HfFe2O (Cmmm)

This crystal was derived from HfTi2O (Cmmm; itself a constructed crystal) by replacing Ti by Fe.

PBEsol: plane-wave DFT (VASP), gave the structure
HSE06: hybrid DFT (VASP), at the PBEsol geometry
r2SCAN: meta-GGA DFT (GPAW), at the PBEsol geometry
TM: meta-GGA DFT (VASP), relaxed for itself

Computing times, on virtual CPUs of a shared Intel Xeon server
Method | k-points | One run
PBEsol (VASP) | 9×9×12 | not given
r2SCAN (GPAW) | 9×9×12 | 5 min on 8 CPUs
TM (VASP) | 9×9×12 | not given
HSE06 (VASP) | 8×8×10 | not given
RPA@PBEsol (VASP) | n/a | not given
PBEsol+DMFT (w2dynamics) | 14×12×12 | not given
One run is the wall time to compute the 4-atom cell from scratch, at fixed geometry with those k-points, plus any analysis of its bands, orbitals and charges, which differs between methods. HSE06 (VASP) takes its exact exchange from every second k-point along each axis. The RPA's time for a cell covers about twenty starts of its program, on the primitive cell and several k-meshes, which count as one run. DMFT's k-points and times are for primitive cells, which can have fewer atoms, and one run covers its bands and all the iterations of its loop.

HSE06 tends to make a metal's bands too wide and its moments too large, so a GGA is often nearer to measurement. TM is Tao and Mo's meta-GGA, which comes from an expansion of the density matrix. The density of states is a broadened average over interpolated bands, and can be 20% or more from the value at the Fermi level itself. Bulk HfFe2O was computed with parallel spins. At its relaxed geometry under PBEsol, the lower of two antiparallel starts ends about 400 meV per magnetic atom higher, and no other order was tried.

Property | Method and value
Formation energy (eV/atom) | PBEsol gives −0.830, TM gives −0.807
Spin moment per atom (μB) | PBEsol gives 1.29, HSE06 gives 1.46, r2SCAN gives 1.41, TM gives 1.36
Volume per atom (Å³) | PBEsol gives 12.52, TM gives 12.79
Bulk modulus (GPa) | PBEsol gives 172
Density of states at E_F (states/eV per atom) | PBEsol gives 0.63, HSE06 gives 0.17, r2SCAN gives 0.41, TM gives 0.54
Shear modulus (GPa) | PBEsol gives 54
Debye temperature from elasticity (K) | PBEsol gives 333
Highest phonon at Γ (cm⁻¹) | PBEsol gives 439

It has no band gap in PBEsol, and the states at the Fermi level are mainly Fe d. It has none in HSE06 either. The machine-learned potential SevenNet-l3i5 has no result, as it relaxes the crystal to another structure. Dynamical mean-field theory (PBEsol+DMFT in w2dynamics; U = 7.2 eV and J = 0.82 eV on Fe d; a static U of 8 eV on O p) describes the paramagnet at 600 K. Such results depend on U and J, and some true Mott insulators stay metals. The paramagnet is a bad metal, in which d electrons of Fe scatter too strongly to form quasiparticles, so it has no mass enhancement. It has unscreened d moments of up to 2.2 μB.

At 0 K, PBEsol finds no imaginary vibration at the zone centre. The RPA's numerical error is about 5 meV per atom in a crystal with a clear gap and 15 in one without (40 in a magnetic metal), or at times three times that, so it doesn't resolve smaller differences. Its formation energies count from magnetic elements whose own energies can be 0.1 to 0.2 eV per atom off. In RPA@PBEsol (VASP), at the PBEsol geometry and so with some strain energy, this crystal's formation energy from the elements is −0.858 eV/atom.

The crystal is orthorhombic (Cmmm). Its primitive cell in extended XYZ format, in Å:
4
Lattice="2.1302 -3.827 0 2.1302 3.827 0 0 0 3.0724" pbc="T T T"
O 2.13 0 0
Fe 2.13 -1.401 1.536
Fe 2.13 1.401 1.536
Hf 0 0 0